Relaxed structures from a DFT study of interstitial H near the interface of HfO2/SiO2 on Si(001)

They can include metastable forms and reference structures, such as a clean host or a free molecule. Learned potentials proposed many of the starting structures, and made any amorphous part.

A periodic cell (H9Hf66O260Si244, charge +1), relaxed in HSE06:
579
Lattice="10.8885 10.8885 0 -10.8885 10.8885 0 1.0762 -0.3654 37.9438" pbc="T T T"
O -2.573 8.119 0.215
O -8.039 13.619 0.162
O 2.849 13.62 0.163
O -2.574 19.007 0.216
Si -1.428 9.269 0.258
Si -6.86 14.741 0.284
Si 4.028 14.741 0.285
Si -1.429 20.157 0.259
Si 1.591 1.731 0.417
Si 2.002 7.056 0.367
Si -6.79 9.394 0.417
Si 4.1 9.395 0.421
Si 1.591 12.62 0.417
Si 2.001 17.943 0.367
Si -3.69 6.977 0.491
Si -3.69 17.864 0.493
Si -1.716 3.578 0.614
Si -3.385 12.689 0.572
Si 7.503 12.688 0.574
Si -1.715 14.467 0.613
Si 0.239 8.151 1.538
Si 0.239 19.038 1.539
Si -8.065 10.946 1.615
Si 2.823 10.947 1.617
Si 3.022 5.465 1.71
Si -5.261 8.198 1.736
Si 5.628 8.197 1.74
Si -2.41 10.909 1.706
Si 8.479 10.908 1.709
Si -5.221 13.672 1.655
Si 5.667 13.673 1.656
Si 3.022 16.354 1.711
Si -2.584 5.39 1.796
Si 0.095 13.655 1.849
Si -2.584 16.277 1.796
Si 0.095 2.766 1.85
Si -1.108 6.8 2.985
Si -9.368 9.538 2.988
Si 1.52 9.538 2.988
Si -3.863 9.578 3.031
Si 7.027 9.576 3.036
Si -6.624 12.271 2.968
Si 4.264 12.272 2.97
Si -1.108 17.687 2.986
Si 1.553 4.164 3.056
Si -6.554 6.808 3.115
Si 4.334 6.806 3.116
Si -3.972 15.001 3.15
Si 1.552 15.053 3.056
Si -1.112 1.297 3.184
Si -3.972 4.114 3.15
Si -1.113 12.186 3.182
Si -2.548 2.714 4.423
Si 0.205 5.494 4.425
Si -7.985 8.197 4.372
Si -2.494 8.173 4.351
Si 2.902 8.195 4.372
Si -5.267 10.92 4.368
Si 5.622 10.921 4.37
Si -7.968 13.633 4.362
Si -2.549 13.6 4.424
Si 2.918 13.634 4.364
Si 0.205 16.382 4.427
Si -2.491 19.057 4.356
Si -5.255 5.476 4.523
Si 5.633 5.472 4.524
Si -10.638 10.84 4.482
Si 0.247 10.84 4.482
Si -6.612 9.551 5.743
Si 4.273 9.55 5.742
Si 1.599 1.378 5.769
Si -1.166 4.1 5.754
Si 4.241 4.085 5.787
Si -3.843 6.85 5.782
Si 7.048 6.84 5.786
Si 1.557 6.851 5.763
Si -1.166 9.503 5.777
Si -3.918 12.256 5.762
Si 1.593 12.268 5.769
Si 6.97 12.26 5.762
Si -1.166 14.984 5.755
Si 4.238 14.979 5.785
Si 1.559 17.739 5.762
Si -1.161 20.39 5.777
Si 0.206 2.737 7.108
Si -2.506 5.465 7.136
Si 2.897 5.475 7.115
Si -5.239 8.201 7.12
Si 0.19 8.162 7.143
Si 5.648 8.195 7.114
Si -7.944 10.915 7.141
Si -2.54 10.89 7.095
Si 2.936 10.913 7.137
Si 8.353 10.894 7.089
Si -5.264 13.619 7.12
Si 0.2 13.623 7.115
Si 5.625 13.628 7.117
Si -2.508 16.34 7.144
Si 2.898 16.369 7.118
Si 0.198 19.053 7.145
Si -1.183 1.372 8.445
Si -3.906 4.107 8.46
Si 1.548 4.121 8.471
Si -6.608 6.821 8.469
Si -1.159 6.815 8.518
Si 4.281 6.814 8.465
Si -9.325 9.536 8.473
Si 1.549 9.539 8.468
Si -3.874 9.555 8.485
Si 7.013 9.556 8.471
Si -6.585 12.273 8.508
Si -1.189 12.256 8.453
Si 4.294 12.28 8.494
Si -3.9 14.97 8.473
Si 1.546 15.012 8.47
Si -1.153 17.698 8.511
Si -2.546 2.744 9.802
Si 2.94 2.791 9.818
Si 5.629 5.44 9.831
Si -5.253 5.461 9.838
Si -7.947 8.193 9.839
Si 2.922 8.18 9.819
Si 8.354 8.185 9.84
Si 0.147 10.872 9.804
Si 5.677 10.925 9.831
Si 11.053 10.883 9.795
Si -2.558 13.597 9.836
Si 2.937 13.682 9.816
Si 0.195 5.447 9.864
Si -2.537 8.183 9.859
Si -5.207 10.919 9.856
Si 0.196 16.338 9.868
Si 1.538 12.276 11.041
Si 1.551 1.385 11.054
Si 4.312 9.555 11.141
Si -1.217 4.093 11.177
Si -3.914 6.824 11.201
Si 1.564 6.828 11.196
Si 6.985 6.807 11.169
Si -6.542 9.538 11.184
Si -1.201 9.546 11.244
Si 9.697 9.546 11.216
Si 6.997 12.305 11.212
Si -1.213 14.972 11.172
Si 4.296 15.013 11.243
Si 1.573 17.719 11.196
Si 4.301 4.111 11.255
Si -3.877 12.255 11.277
Si 0.16 2.657 12.41
Si -7.928 10.982 12.381
Si 2.932 10.977 12.371
Si 0.157 13.542 12.416
Si 5.608 8.132 12.541
Si -2.581 16.337 12.545
Si -2.565 5.469 12.553
Si 2.936 5.516 12.582
Si -5.216 8.185 12.62
Si 0.195 8.176 12.555
Si 8.348 10.94 12.585
Si -5.234 13.625 12.648
Si 5.664 13.647 12.626
Si 2.954 16.422 12.59
Si 0.224 19.101 12.55
Si -2.574 10.853 12.683
Si 1.511 4.042 13.694
Si -9.215 9.618 13.736
Si 1.634 9.613 13.72
Si 1.526 14.931 13.677
Si -1.176 6.82 13.911
Si 6.782 9.692 13.852
Si -6.629 12.206 13.919
Si -1.118 12.214 13.911
Si 4.236 12.241 13.868
Si 9.78 12.22 13.919
Si -1.119 17.662 13.851
Si -6.641 6.925 14.038
Si 4.215 6.925 14.031
Si -3.892 15.013 14.019
Si 7.001 15.019 14.007
Si -3.893 9.482 14.14
Si 0.027 5.186 15.048
H 7.847 9.079 14.969
Si 2.601 2.521 15.058
Si 2.6 13.419 15.053
Si 0.053 16.045 15.052
Si 0.554 0.178 15.159
Si -2.181 2.973 15.172
Si -7.605 8.779 15.206
Si 3.238 8.786 15.195
Si -5.795 10.41 15.217
Si 5.01 10.454 15.197
Si 0.543 11.079 15.154
Si -2.176 13.852 15.178
Si -5.045 5.766 15.308
Si 5.832 5.785 15.285
Si -2.657 7.846 15.456
Si -2.48 18.523 15.545
O 1.536 1.404 15.598
O -1.067 4.089 15.641
O 1.552 12.288 15.579
O -1.073 14.988 15.645
O -3.839 6.769 15.749
O 7.017 6.866 15.678
H 0.815 5.809 16.133
H 0.81 16.701 16.139
O 3.041 3.34 16.387
O 3.052 14.207 16.393
O -2.711 13.08 16.509
O 8.168 13.079 16.497
O 0.313 10.259 16.554
H -5.52 10.839 16.618
H 5.465 10.854 16.557
O 0.316 21.115 16.551
O 5.155 5.453 16.72
O 2.486 8.67 16.67
O 5.124 16.277 16.715
O 2.503 19.547 16.672
O -1.984 8.095 16.938
O -1.914 18.871 17.009
Si 1.278 9.37 17.531
Si 1.314 20.265 17.534
Si 2.591 3.409 17.941
O 6.484 14.425 17.894
O -4.39 14.468 17.864
O -0.859 5.922 17.98
Si -3.022 13.613 18.008
Si 7.871 13.601 18.003
Si 2.609 14.244 17.951
O -0.764 16.781 18.04
O 1.074 4.012 18.066
Si 5.333 4.669 18.118
O 1.089 14.834 18.084
Si 5.327 15.525 18.123
Si -1.106 7.509 18.185
O 0.333 8.246 18.195
Si -1.009 18.354 18.278
O 0.391 19.146 18.251
O -1.654 3.477 18.469
O 2.693 12.757 18.546
O -1.65 14.359 18.483
O 3.84 4.235 18.596
Si -0.387 4.508 18.64
O -8.211 12.822 18.563
O 3.842 15.073 18.621
O -8.892 10.298 18.664
O 1.957 10.256 18.695
Si -0.351 15.34 18.682
O -3.452 12.417 18.974
O 7.478 12.379 18.956
O -4.939 5.564 19.29
O 5.959 5.578 19.297
Si 2.074 11.645 19.528
Si -8.807 11.677 19.518
O -1.871 7.758 19.617
O -1.823 18.615 19.666
O 0.574 1.278 19.883
O 0.579 12.174 19.897
O -4.218 10.088 19.972
O 6.687 10.068 19.975
O -0.178 4.744 20.208
O -0.147 15.575 20.248
Si -3.353 11.446 20.253
Si 7.549 11.431 20.253
O -1.753 11.17 20.416
O 9.145 11.151 20.439
Si -4.505 5.195 20.81
Si -4.499 16.088 20.817
O -7.94 11.5 20.858
O 2.943 11.48 20.867
Si -0.485 1.041 21.055
O -3.067 4.536 21.084
Si -0.495 11.929 21.056
O -3.058 15.432 21.087
Si -1.689 7.996 21.217
Hf -4.89 8.811 21.302
Hf 6.003 8.807 21.314
Si -1.677 18.879 21.267
O -5.609 15.064 21.439
O 5.274 15.065 21.441
O -4.509 6.671 21.499
O 6.386 6.671 21.512
O -0.524 8.951 21.598
O -3.8 12.099 21.648
O 7.085 12.094 21.638
O -0.526 19.852 21.634
O 3.253 5.775 21.67
O 3.243 16.662 21.674
Hf -1.176 4.474 21.829
O -0.849 2.424 21.891
O -6.735 8.24 21.865
O 4.156 8.24 21.868
O -0.86 13.304 21.905
Hf -1.179 15.349 21.857
O -3.031 8.57 22.034
O -1.574 6.583 22.06
O 1.561 7.719 22.147
O 7.86 8.564 22.057
O -1.559 17.466 22.101
O 2.856 3.165 22.17
Si 3.888 4.386 22.199
O 2.854 14.048 22.178
Si 3.884 15.274 22.202
O 1.56 18.614 22.155
O 0.174 0.296 22.333
O 0.149 11.171 22.335
Si 3.022 7.206 22.371
Si 3.02 18.095 22.372
O -5.471 10.272 22.581
O 5.415 10.272 22.582
Hf -7.746 11.945 22.777
Hf 3.142 11.938 22.786
O 0.39 4.818 23.148
Hf 0.7 9.244 23.126
Hf 0.712 20.144 23.144
O 0.388 15.701 23.161
Hf -3.309 6.651 23.326
O -8.282 9.978 23.28
O 2.596 9.97 23.282
Hf -3.312 17.535 23.348
Hf -4.306 11.748 23.536
Hf 6.585 11.748 23.532
O -5.994 12.839 23.577
O 4.898 12.839 23.577
O 1.591 1.838 23.724
O 1.584 12.718 23.721
O -4.416 5.027 23.827
O -4.42 15.909 23.831
O 3.84 4.618 23.852
O -2.033 4.879 23.941
O 3.839 15.506 23.855
Hf -0.447 1.56 23.951
O 3.352 7.23 24.043
O -5.006 7.625 24.041
O 5.879 7.624 24.049
Hf -0.451 12.439 23.96
O -2.481 12.885 24.013
O 8.41 12.889 24.001
O -2.035 15.762 23.959
O 3.355 18.12 24.044
Hf -6.441 9.212 24.135
Hf 4.442 9.212 24.136
Hf 1.844 3.847 24.181
Hf 1.845 14.729 24.187
Hf -0.464 6.046 24.732
O 0.574 7.84 24.658
O -0.247 10.62 24.737
O 10.645 10.629 24.735
Hf -0.462 16.936 24.738
O 0.578 18.732 24.667
O -2.159 7.452 24.782
O -2.158 18.343 24.794
O -4.667 10.168 24.9
O 6.221 10.17 24.898
Hf 5.039 5.931 24.997
Hf -3.394 14.507 25.027
Hf 7.501 14.511 25.018
Hf 5.044 16.823 24.992
O -7.174 11.234 25.073
O 3.712 11.233 25.064
O 0.116 3.079 25.26
O 0.119 13.96 25.265
O 1.375 5.498 25.457
O -4.316 12.579 25.534
O 6.58 12.58 25.529
O 1.377 16.386 25.461
Hf -6.355 13.09 25.715
Hf 4.541 13.091 25.712
O 2.713 3.023 25.896
O 2.717 13.904 25.897
O -5.308 14.91 25.937
O 5.586 14.91 25.93
Hf 2.154 7.33 26.014
O -7.179 8.788 26.03
O 3.708 8.788 26.03
Hf 2.159 18.217 26.018
O -4.191 6.283 26.331
O 6.699 6.28 26.331
O 3.752 6.041 26.511
O -2.28 9.778 26.523
O 8.612 9.78 26.524
O 3.757 16.927 26.511
O -1.102 6.008 26.607
O -1.099 16.897 26.613
Hf -2.587 7.592 26.785
Hf 8.302 7.594 26.794
Hf -0.362 10.438 26.794
Hf 10.53 10.444 26.794
Hf -4.062 10.655 26.764
Hf 6.83 10.656 26.76
O 1.459 0.787 26.861
O -2.903 3.767 26.913
O 1.281 9.132 26.874
Hf -7.869 10.483 26.919
Hf 3.019 10.484 26.915
O 1.457 11.672 26.861
O -2.905 14.654 26.92
O 1.282 20.022 26.877
O -0.958 1.471 27.047
O -0.961 12.355 27.049
Hf 0.936 2.724 27.165
Hf 0.936 13.609 27.169
O 4.693 11.797 27.347
O -6.199 11.802 27.354
O -4.383 8.835 27.568
O 6.51 8.836 27.567
Hf -4.378 4.931 27.9
Hf -4.379 15.82 27.906
O -0.912 7.945 28.02
O -0.914 18.832 28.028
O 1.939 6.911 28.068
O 1.945 17.801 28.07
O -0.503 3.926 28.205
O -3.629 12.039 28.189
O 7.26 12.04 28.186
O -0.504 14.812 28.208
O 2.241 3.796 28.324
O 2.241 14.683 28.324
Hf -2.017 13.396 28.388
Hf 8.872 13.399 28.385
Hf 3.378 5.479 28.498
O -2.863 6.187 28.547
O -5.981 14.583 28.476
O 4.909 14.579 28.468
Hf 3.38 16.366 28.497
O -2.863 17.075 28.552
Hf -0.931 5.87 28.749
O 5.216 6.412 28.849
Hf -0.931 16.756 28.753
O -5.671 6.408 28.85
O -8.116 9.728 28.879
O 2.773 9.728 28.874
O -0.266 10.337 28.872
O 10.622 10.339 28.87
Hf 0.833 8.522 28.978
Hf 0.832 19.41 28.98
Hf -5.296 12.781 29.209
Hf 5.594 12.78 29.206
O 0.919 1.88 29.363
Hf -5.121 8.346 29.397
Hf 5.767 8.349 29.396
O 0.92 12.766 29.362
O -3.592 14.365 29.416
O 7.297 14.366 29.412
O -5.486 10.498 29.654
O 5.401 10.498 29.652
O -7.161 12.409 29.905
O 3.728 12.409 29.901
O 0.176 6.948 30.113
O 0.179 17.834 30.115
Hf 2.352 2.982 30.208
Hf 2.353 13.87 30.208
O -1.622 12.768 30.274
O 9.265 12.769 30.272
O 2.89 5.118 30.379
O -3.511 8.227 30.382
O 7.376 8.229 30.382
O 2.894 16.004 30.379
Hf -7.281 10.38 30.529
Hf 3.605 10.38 30.527
Hf 0.003 11.383 30.587
Hf 10.89 11.384 30.586
O -1.346 4.655 30.765
O -1.346 15.543 30.766
O -6.473 8.497 30.903
O 4.414 8.498 30.902
O 0.908 9.369 30.884
O 0.902 20.257 30.885
O 5.854 13.389 31.248
O -5.034 13.388 31.251
Hf -2.962 14.139 31.405
Hf 7.927 14.139 31.403
O 1.94 0.857 31.609
O 1.942 11.748 31.608
O 1.065 3.696 31.672
O 1.065 14.585 31.671
Si -3.172 8.417 31.947
Si 7.716 8.418 31.947
Si -0.303 4.505 31.978
Si -0.303 15.393 31.979
O 3.512 3.4 32.063
O -3.816 4.929 32.095
Hf 0.275 7.873 32.141
O 3.512 14.286 32.064
O -3.816 15.817 32.097
Hf 0.274 18.76 32.141
O -1.713 7.855 32.199
O -1.714 18.743 32.199
O 2.403 7.224 32.262
O -3.419 9.961 32.332
O 7.469 9.961 32.332
O -1.007 10.992 32.282
O 9.881 10.995 32.281
O 2.403 18.112 32.262
Hf 2.52 5.199 32.462
Si -6.062 13.493 32.516
Si 4.828 13.492 32.515
Hf 2.52 16.087 32.462
O 0.357 5.823 32.618
O -3.067 12.605 32.641
O 7.819 12.607 32.64
O 0.357 16.711 32.62
O -7.679 9.85 32.704
O 3.21 9.85 32.703
O -4.375 7.597 32.764
O 6.512 7.598 32.764
Si -2.473 11.145 32.933
Si 8.414 11.147 32.933
O -6.645 12.017 32.885
O 4.246 12.016 32.884
O 4.734 5.964 32.954
Hf -6.829 7.965 32.965
Hf 4.06 7.966 32.964
Si -8.152 11.37 32.998
Si 2.738 11.371 32.997
O 4.735 16.852 32.954
O -1.107 3.601 33.094
Si -4.506 5.949 33.102
Si 6.382 5.95 33.103
O -1.106 14.489 33.094
O 0.297 8.718 33.935
O -5.463 14.199 33.856
O 5.427 14.199 33.856
O 0.295 19.606 33.936
O 1.916 0.788 34.317
O 1.917 11.678 34.316
O 2.44 5.221 34.423
O 2.441 16.108 34.423
O -3.7 5.847 34.516
O -3.701 16.737 34.517
O -2.621 10.965 34.556
O 8.267 10.966 34.556
Si -0.9 3.443 34.75
O 3.42 7.635 34.822
Si -0.9 14.331 34.75
O 3.419 18.522 34.822
O 0.622 2.887 35.103
O 0.622 13.775 35.103
O 3.484 2.527 35.346
O -1.259 4.911 35.307
O -1.627 7.462 35.257
O -2.091 13.398 35.274
O 3.485 13.416 35.346
O 8.798 13.399 35.274
O -1.261 15.799 35.307
O -1.628 18.35 35.258
Si 2.447 6.473 35.439
Si -0.135 8.14 35.366
Si -5.781 13.678 35.38
Si 5.108 13.678 35.381
Si 2.446 17.36 35.439
Si -0.136 19.028 35.367
Si 1.953 1.951 35.454
Si -2.406 6.062 35.483
O -4.687 12.462 35.523
O 6.202 12.463 35.524
Si 1.954 12.84 35.453
Si -2.407 16.951 35.484
Si -3.075 12.137 35.565
Si 7.814 12.138 35.566
O 0.943 6.997 35.738
O 0.942 17.884 35.737
O -0.092 9.22 36.611
O -5.46 14.679 36.629
O 5.429 14.68 36.629
O -0.091 20.107 36.612
O 1.866 1.254 36.914
O 2.87 5.907 36.906
O 1.867 12.142 36.913
O 2.868 16.793 36.906
O -3.033 6.005 36.98
O -3.034 16.893 36.981
O -2.747 11.684 37.071
O 8.143 11.684 37.072
H -0.158 3.638 37.23
H -5.07 9.603 37.151
H 5.823 9.604 37.156
H -0.156 14.529 37.23
O -6.802 7.901 37.897
O 4.09 7.901 37.899
